Relaxed structures: amorphous Si80Mg20 oxynitride with 16% N

A learned potential made each cell by melting and quenching, and DFT then relaxed it at 0 K.

A cell of the glass, with its volume free (Mg7N10O52Si30), relaxed in r2SCAN+rVV10:
99
Lattice="10.8178 0 0 0 10.8178 0 0 0 10.8178" pbc="T T T"
O 5.273 3.323 0.175
O 9.446 8.991 0.32
Si 0.233 8.922 0.393
N 3.901 9.927 0.381
Si 4.416 2.006 0.544
O 6.801 9.776 0.552
O 0.747 10.493 0.58
Si 7.925 8.64 0.695
Si 10.372 0.826 0.859
O 0.533 2.157 0.963
O 5.658 1.017 1.096
Si 0.461 3.785 1.087
Si 5.361 10.189 1.197
Si 8.27 3.76 1.303
N 7.173 5.091 1.305
Si 3.073 5.22 1.347
Mg 2.41 0.27 1.621
O 9.812 4.121 1.739
O 1.774 4.328 1.845
O 0.766 8.331 1.805
O 3.534 1.836 1.883
O 2.776 6.685 2.03
N 9.509 0.475 2.237
O 4.406 4.783 2.19
O 7.955 8.23 2.251
O 7.736 2.707 2.389
Si 5.934 5.108 2.532
Si 1.645 7.461 2.828
O 5.153 9.818 2.752
O 5.975 6.686 3.044
Si 8.408 1.424 3.073
Mg 5.271 1.104 3.154
O 1.691 0.108 3.536
Si 7.455 7.364 3.506
O 8.607 6.218 3.648
O 0.586 6.601 3.67
O 7.19 0.699 3.828
O 6.264 4.139 3.794
O 2.64 8.431 3.831
Mg 4.799 8.288 3.944
Mg 10.481 0.182 4.066
O 9.495 2.008 4.244
Si 10.033 6.173 4.44
Si 1.972 9.752 4.581
O 4.496 0.788 4.825
O 10.266 4.631 4.81
N 6.935 8.173 4.88
O 0.455 9.25 4.881
Mg 7.289 10.188 5.243
Si 9.601 3.251 5.317
Si 6.563 4.061 5.394
O 9.793 7.257 5.62
O 9.154 10.006 5.714
O 8.079 3.592 5.754
O 6.309 5.565 5.899
O 4.662 7.7 5.948
O 5.591 2.942 6.037
Si 10.154 8.788 6.028
Si 6.21 7.178 6.087
O 2.575 10.008 6.079
Si 4.952 1.451 6.171
O 10.675 2.608 6.314
O 6.223 0.408 6.733
N 3.659 1.45 7.296
Si 2.476 0.236 7.376
Mg 3.57 8.201 7.443
O 0.015 8.672 7.49
O 6.824 7.346 7.587
O 1.028 0.875 7.737
Si 0.512 2.516 7.805
O 2.192 7.108 8.044
N 1.861 3.369 8.238
Si 6.715 0.268 8.313
N 10.762 5.945 8.35
Si 0.636 7.446 8.418
Si 3.316 2.625 8.531
O 4.479 3.762 8.526
O 2.996 9.951 8.507
O 7.695 1.494 8.587
O 7.407 9.64 8.555
N 9.963 3.108 8.756
Si 6.658 8.223 8.918
Mg 1.989 5.268 8.969
O 5.011 8.553 8.973
O 5.365 0.272 9.193
Si 10.111 4.792 9.299
Si 8.849 2.104 9.549
O 6.061 5.402 9.627
Si 4.251 9.943 9.588
O 0.765 8.154 9.93
O 3.429 1.839 10.027
Si 4.764 4.492 9.957
O 8.728 5.259 10.025
O 9.595 0.846 10.252
N 7.311 7.524 10.354
O 0.44 4.61 10.51
N 3.376 5.237 10.525
Si 7.314 5.826 10.542
O 8.159 2.915 10.749

A cell of the glass, with its volume free (Mg8N10O53Si30), relaxed in r2SCAN+rVV10:
101
Lattice="10.9521 0 0 0 10.9521 0 0 0 10.9521" pbc="T T T"
Mg 9.462 1.074 0.188
O 2.936 5.224 0.263
Si 1.421 4.614 0.463
O 9.21 6.887 0.574
O 8.12 2.373 0.8
O 5.475 4.205 0.84
Si 10.811 6.978 0.781
Si 7.865 6.089 0.876
N 2.848 0.505 1.115
Si 2.961 2.226 1.121
O 10.255 10.663 1.24
O 1.621 3.212 1.311
O 5.535 9.131 1.358
O 0.405 5.474 1.458
O 8.299 4.763 1.692
O 6.838 6.872 1.815
O 0.042 8.104 1.921
O 4.101 2.648 2.211
Si 8.171 3.206 2.176
Si 10.787 9.659 2.301
Si 5.276 3.723 2.434
Si 6.205 8.199 2.466
Si 2.618 10.899 2.737
O 6.698 3.036 2.922
O 7.408 9.045 3.146
O 1.296 9.973 3.06
O 9.403 3.023 3.201
Mg 10.804 4.443 3.205
O 2.294 1.381 3.401
O 4.899 4.941 3.38
O 5.041 7.822 3.538
O 3.778 10.132 3.58
O 9.882 9.77 3.694
O 7.95 0.658 4.002
Si 8.277 10.044 4.037
O 10.833 5.971 4.413
O 1.07 3.495 4.465
Si 4.351 8.904 4.508
Mg 9.532 1.738 4.72
Si 1.592 1.992 4.735
O 0.344 0.998 5.033
Mg 6.744 1.927 5.061
Si 4.876 4.862 5.062
Mg 0.546 9.978 5.143
N 5.232 3.246 5.419
O 5.576 9.436 5.447
Mg 1.609 5.1 5.462
O 6.148 5.822 5.523
O 3.169 8.338 5.496
O 3.454 5.34 5.595
O 8.26 9.611 5.601
Si 10.342 6.583 5.812
O 2.732 1.943 5.89
O 10.593 8.305 5.964
O 5.173 0.839 6.176
O 8.386 2.135 6.225
N 8.661 6.878 6.19
Si 4.285 2.25 6.321
Si 8.994 8.511 6.504
Si 7.302 5.912 6.65
O 1.855 10.08 6.801
Si 5.403 10.309 6.809
O 0.352 5.812 6.864
O 7.983 4.513 6.958
Si 2.895 8.74 7.088
Si 8.47 3.085 7.549
O 4.214 9.571 7.593
O 10.821 0.482 7.716
O 6.632 10.461 7.828
O 4.194 2.481 7.93
O 10.045 3.361 8.02
O 6.627 6.551 7.991
N 8.949 9.119 8.072
N 2.254 7.749 8.241
Si 1.342 10.82 8.207
O 1.657 2.848 8.344
Mg 1.058 6.076 8.623
Si 10.06 10.283 8.665
O 7.597 2.671 8.805
Si 7.692 9.948 8.911
Si 3.016 2.176 8.976
Si 0.213 3.02 9.124
N 2.566 0.541 9.188
N 0.548 9.687 9.224
O 5.014 4.891 9.391
Si 5.945 6.301 9.447
O 8.835 0.077 9.512
Si 1.55 8.365 9.682
O 0.679 4.447 9.946
N 5.122 7.493 10.145
O 10.852 1.957 10.224
O 7.085 9.32 10.226
N 0.706 7.098 10.34
O 4.733 10.361 10.286
Mg 7.114 3.497 10.394
O 7.238 5.604 10.384
N 3.559 2.765 10.503
Si 3.165 10.604 10.579
Si 4.22 4.353 10.684
Si 5.533 8.974 10.683
O 2.515 9.139 10.769

A cell of the glass, with its volume free (Mg7N10O52Si30), relaxed in r2SCAN+rVV10:
99
Lattice="10.8497 0 0 0 10.8497 0 0 0 10.8497" pbc="T T T"
O 9.47 5.067 0.147
Si 7.801 8.589 0.076
Si 3.462 0.152 0.19
O 4.296 3.914 0.471
O 8.331 10.079 0.471
O 1.947 10.672 0.588
Si 9.818 6.498 0.871
O 10.377 0.788 0.961
O 8.384 7.431 1.062
N 4.444 6.489 1.261
O 4.52 0.085 1.412
Si 0.999 0.639 1.613
Si 4.027 4.879 1.725
O 1.729 2.074 1.753
O 2.439 4.703 1.935
N 10.403 6.565 2.391
O 2.729 8.599 2.357
Si 1.72 3.436 2.632
Si 4.023 7.564 2.579
O 0.206 3.875 2.715
O 5.277 8.654 2.677
Si 5.003 10.244 2.788
O 4.734 4.201 3.046
O 1.122 10.646 3.003
Mg 8.991 7.775 3.123
O 6.305 0.147 3.368
Si 10.668 5.291 3.44
O 8.699 9.605 3.358
Si 2.242 9.603 3.551
O 9.161 4.74 3.879
O 3.699 6.734 3.876
O 3.729 10.435 3.864
N 2.478 3.103 4.153
Si 7.623 10.395 4.167
Si 4.129 3.549 4.411
O 0.799 5.706 4.628
O 8.096 6.887 4.745
O 10.771 1.928 4.757
O 8.212 0.948 4.889
O 1.771 8.915 4.92
O 5.001 2.284 4.95
Mg 2.192 6.923 5.108
Si 8.425 5.234 5.188
O 6.848 9.338 5.202
Si 1.42 2.335 5.31
Mg 4.029 0.716 5.49
N 6.989 4.462 5.513
Mg 6.896 2.416 5.607
O 2.151 0.944 5.729
Si 9.675 1.163 5.739
O 4.229 4.635 5.714
Si 7.109 7.831 5.719
O 5.782 6.928 5.959
Si 5.72 5.295 6.188
O 10.168 10.62 6.278
O 9.564 5.046 6.384
Mg 1.14 10.155 6.389
N 1.175 3.347 6.686
N 9.413 2.375 6.978
Si 10.404 3.798 7.037
O 8.049 7.932 6.989
Mg 2.747 4.623 7.236
O 2.605 6.538 7.177
N 7.024 1.437 7.435
O 3.218 9.013 7.417
O 4.421 0.554 7.515
O 5.684 5.068 7.79
Si 6.024 0.366 8.125
O 10.488 8.013 8.076
O 5.967 9.523 8.09
O 1.852 0.258 8.236
Si 8.924 7.603 8.243
Si 8.32 2.078 8.312
Si 3.002 7.609 8.309
Si 3.285 10.404 8.29
Mg 1.594 2.194 8.404
O 10.53 4.138 8.679
O 8.72 6.095 8.725
O 2.865 3.621 8.935
N 7.929 3.643 9.061
Si 6.358 4.353 9.09
O 5.414 3.047 9.293
O 4.22 7.101 9.291
O 1.853 8.096 9.345
Si 9.196 4.73 9.438
O 8.371 8.516 9.431
O 9.059 1.139 9.482
Si 0.296 8.396 9.54
Si 5.556 9.583 9.703
O 6.155 0.288 9.793
N 3.885 9.92 9.809
O 10.651 9.884 9.933
Si 3.968 3.091 9.993
O 6.198 5.565 10.208
O 3.424 1.618 10.349
Si 9.558 0.054 10.597
Si 5.222 6.836 10.588
O 10.664 7.337 10.634
N 6.106 8.355 10.727

A cell of the glass, with its volume free (Mg8N10O53Si30), relaxed in r2SCAN+rVV10:
101
Lattice="10.8689 0 0 0 10.8689 0 0 0 10.8689" pbc="T T T"
Si 4.907 4.734 0.111
O 4.19 3.162 0.175
O 9.915 7.758 0.227
Si 8.666 8.797 0.239
Si 10.503 3.547 0.269
O 10.779 5.18 0.505
Si 3.799 1.712 0.891
O 1.948 9.338 1.211
O 4.839 9.339 1.346
Si 6.782 1.78 1.376
N 7.054 3.466 1.521
O 5.342 5.388 1.585
N 5.2 1.165 1.808
O 10.761 2.909 1.751
O 8.488 9.243 1.785
O 2.752 2.269 2.012
O 7.894 0.908 2.169
Si 6.47 4.75 2.547
Mg 3.158 8.689 2.45
Si 5.091 10.454 2.486
O 7.846 5.607 2.807
Si 7.993 10.315 2.847
O 0.546 0.568 3.146
Si 0.282 2.217 3.124
O 3.081 4.788 3.133
Si 2.918 3.177 3.354
O 6.458 9.994 3.379
O 4.099 7.376 3.641
O 3.957 10.143 3.595
O 10.18 6.227 3.801
O 1.451 2.973 4.001
O 5.795 4.901 4.053
Si 3.168 6.126 4.081
O 8.993 10.329 4.106
N 9.839 2.013 4.195
O 4.188 2.551 4.179
O 6.984 2.621 4.232
Si 8.684 5.787 4.168
O 1.73 6.859 4.242
Si 10.328 0.352 4.371
Mg 4.941 8.876 4.708
Si 8.528 2.774 4.865
Si 5.542 2.442 5.046
Si 0.277 6.852 4.952
O 8.005 6.954 5.144
N 8.869 4.413 5.219
O 10.475 8.308 5.232
O 3.702 5.546 5.517
Si 5.23 5.035 5.583
O 0.184 10.72 5.733
O 5.778 1.058 5.865
O 8.36 1.804 6.186
O 5.426 3.564 6.214
N 0.238 5.926 6.43
O 6.039 6.042 6.521
Si 0.094 9.252 6.487
Si 7.19 0.813 6.632
O 7.311 10.085 6.639
Si 9.787 4.832 6.697
Si 7.529 6.623 6.655
O 4.957 8.899 6.68
N 1.381 8.37 7.104
O 10.171 3.538 7.542
O 8.556 5.679 7.469
Si 6.305 9.148 7.53
Mg 3.14 9.118 7.643
Si 1.014 6.851 7.748
O 7.275 7.836 7.73
O 9.957 9.47 7.764
O 2.934 0.076 7.882
O 7.334 1.259 8.215
Mg 0.75 2.409 8.316
O 2.526 6.428 8.291
O 2.659 2.625 8.498
O 10.311 1.029 8.643
Mg 8.948 2.381 8.627
Si 3.344 1.214 8.883
O 4.943 1.558 8.875
O 0.01 6.5 9.034
O 6.017 10.013 8.953
Si 10.305 10.365 9.102
O 5.076 7.355 9.157
Si 6.238 0.779 9.306
Mg 6.887 6.56 9.51
Si 3.54 6.914 9.505
O 0.877 10.01 9.744
O 3.116 8.621 9.794
Mg 2.526 3.981 9.933
N 6.285 4.648 10.006
O 0.825 3.134 10.153
O 9.109 10.061 10.171
O 8.504 5.745 10.41
N 8.99 3.19 10.46
N 3.537 5.615 10.532
Si 10.069 6.294 10.452
Mg 5.42 8.783 10.508
N 3.119 0.608 10.57
O 7.271 8.181 10.605
Si 2.224 9.887 10.639
O 6.86 1.157 10.707
Si 7.716 4.22 10.787

A cell of the glass, with its volume free (Mg7N10O52Si30), relaxed in r2SCAN+rVV10:
99
Lattice="10.859 0 0 0 10.859 0 0 0 10.859" pbc="T T T"
O 2.258 0.437 0.135
Si 2.518 2.092 0.086
O 1.194 3.081 0.127
N 0.05 9.22 0.239
N 1.796 6.84 0.358
Si 3.44 6.8 0.416
Mg 4.289 9.954 0.394
Si 7.49 0.312 0.466
O 9.408 3.027 0.457
Si 9.083 6.269 0.533
Si 0.674 7.857 1.076
Mg 7.684 3.342 1.238
O 5.893 4.379 1.225
N 6.199 10.229 1.186
O 3.443 2.55 1.308
O 10.256 6.904 1.535
O 8.149 5.453 1.564
O 8.646 0.574 1.681
O 3.271 9.067 1.75
O 4.276 6.521 1.812
Mg 6.412 6.109 2.226
O 1.007 8.266 2.638
Si 6.245 9.666 2.777
Si 3.371 2.93 2.902
O 2.924 4.525 3.084
O 6.539 8.024 3.142
Si 2.517 8.757 3.103
Si 3.674 5.978 3.237
Si 8.345 0.755 3.263
O 7.472 2.226 3.286
O 4.858 2.691 3.478
Mg 10.472 7.133 3.54
O 2.335 1.876 3.554
O 7.443 10.345 3.644
O 4.978 10.037 3.796
O 5.117 5.586 3.872
O 3.017 7.327 3.857
O 9.032 8.148 4.044
O 2.201 10.028 4.014
Si 6.201 2.465 4.341
O 9.493 0.781 4.382
Si 7.606 7.738 4.465
Si 2.288 0.659 4.689
O 7.352 6.12 4.731
O 0.222 6.226 5.005
O 6.153 1.123 5.22
Si 6.024 5.332 5.211
Si 4.952 10.857 5.216
O 6.396 3.765 5.285
O 0.938 0.818 5.523
N 3.559 0.727 5.728
Si 10.248 0.912 5.831
O 7.082 8.336 5.858
O 9.905 2.418 6.332
O 5.093 5.879 6.411
Si 0.716 6.571 6.445
O 2.288 6.055 6.493
O 5.167 9.839 6.533
O 0.754 8.218 6.817
Si 6.533 9.137 7.107
Si 3.678 5.891 7.247
N 10.011 10.659 7.163
O 7.412 10.412 7.461
O 10.714 5.831 7.627
Mg 4.035 0.366 7.686
Si 9.461 2.899 7.806
Si 0.126 9.363 7.757
O 5.176 1.985 7.905
O 3.603 4.386 7.892
N 8.437 4.144 8.072
O 8.19 6.704 8.236
O 3.729 7.198 8.217
Si 8.679 0.007 8.326
O 8.531 1.624 8.367
Si 9.318 5.526 8.498
Si 4.317 3.127 8.605
N 6.179 8.291 8.553
O 9.858 8.694 8.733
O 10.75 2.946 8.837
O 1.25 10.037 8.798
Mg 6.995 2.634 8.965
Si 4.539 8.366 9.005
O 4.072 9.909 9.129
Si 7.245 7.251 9.415
O 3.203 2.336 9.503
O 5.503 3.764 9.542
N 8.412 10.39 10
N 9.898 5.587 10.105
O 6.33 6.119 10.154
O 10.747 0.901 10.342
Si 9.345 8.986 10.275
Si 0.908 10.526 10.331
Si 10.553 2.507 10.413
Mg 0.955 5.167 10.388
O 3.827 5.366 10.535
O 4.373 7.951 10.582
Si 5.395 4.907 10.674
N 8.287 7.726 10.75
O 6.987 1.77 10.812

A cell of the glass, with its volume free (Mg8N10O53Si30), relaxed in r2SCAN+rVV10:
101
Lattice="10.7197 0 0 0 10.7197 0 0 0 10.7197" pbc="T T T"
O 3.962 4.315 0.055
O 10.582 1.947 0.229
Mg 10.686 0.023 0.284
Si 4.165 5.992 0.438
O 5.737 6.375 0.357
N 10.716 7.069 0.566
O 6.612 8.763 0.724
O 7.504 0.569 0.763
Mg 8.887 2.914 0.753
O 1.548 9.622 0.751
O 9.229 9.415 1.022
O 1.687 3.643 1.241
Si 6.62 7.261 1.397
Si 7.67 9.802 1.385
Si 3.213 4.007 1.553
Si 9.732 7.881 1.623
O 3.569 0.274 1.777
O 8.198 4.203 1.972
N 3.657 5.577 2.084
N 8.218 7.214 2.125
Si 2.113 10.255 2.097
O 0.951 0.701 2.404
O 3.689 2.821 2.601
Si 4.218 1.271 2.85
O 9.634 2.401 2.852
N 5.908 6.967 2.945
O 10.488 8.445 2.945
O 7.374 9.939 2.933
O 5.8 1.43 3.095
Si 8.695 3.874 3.444
Si 4.625 5.993 3.428
Si 0.102 1.534 3.506
N 2.292 9.331 3.53
Si 7.501 6.944 3.707
O 5.169 4.558 4.069
Si 0.901 8.449 4.076
O 3.524 0.851 4.298
O 1.253 6.899 4.326
O 5.04 9.472 4.262
Si 6.663 9.591 4.345
O 1.185 2.432 4.409
O 10.075 4.309 4.382
N 7.861 5.455 4.387
Si 6.562 1.684 4.549
N 7.544 3.049 4.539
O 10.176 0.592 4.631
O 3.835 6.614 4.742
Si 3.496 9.848 4.729
Mg 3.362 2.919 4.844
O 2.184 4.595 4.757
O 7.426 8.214 4.778
Si 6.594 4.479 4.9
O 7.004 0.257 5.15
Si 0.719 3.845 5.12
Si 2.359 6.189 5.221
O 0.214 8.985 5.446
O 5.336 2.292 5.518
Si 10.464 10.438 5.948
N 3.056 9.37 6.218
Mg 9.006 4.375 6.323
O 6.164 4.811 6.421
N 0.484 3.921 6.776
O 1.927 6.25 6.787
O 9.134 10.47 6.81
O 0.996 0.296 6.892
O 3.278 2.613 6.906
Si 4.777 1.953 7.019
N 9.667 6.176 7.008
O 5.124 0.434 7.33
Si 0.464 5.587 7.404
O 8.124 3.11 7.497
Si 2.158 9.88 7.513
Mg 1.43 2.148 7.703
O 7.031 6.937 7.659
Si 6.022 5.694 7.8
O 4.435 5.776 8.094
Si 8.632 6.962 8.08
O 5.425 2.846 8.218
Mg 3.461 7.496 8.325
O 8.935 8.491 8.443
O 1.751 8.627 8.449
Si 9.018 10.086 8.39
O 2.935 0.239 8.558
Si 7.019 3.304 8.586
Si 4.53 10.446 8.717
Mg 3.608 3.984 8.786
O 4.678 8.901 8.811
O 7.585 10.709 8.882
O 6.662 4.805 9.013
O 0.743 5.849 9.01
O 10.25 10.629 9.197
O 1.798 3.118 9.371
O 8.814 6.202 9.543
O 5.28 0.602 9.923
Si 6.872 0.851 10.015
O 7.336 2.444 9.964
Si 10.269 5.91 10.183
O 3.173 6.903 10.328
Mg 1.547 8.035 10.329
Si 0.795 3.209 10.643
O 10.274 4.317 10.62
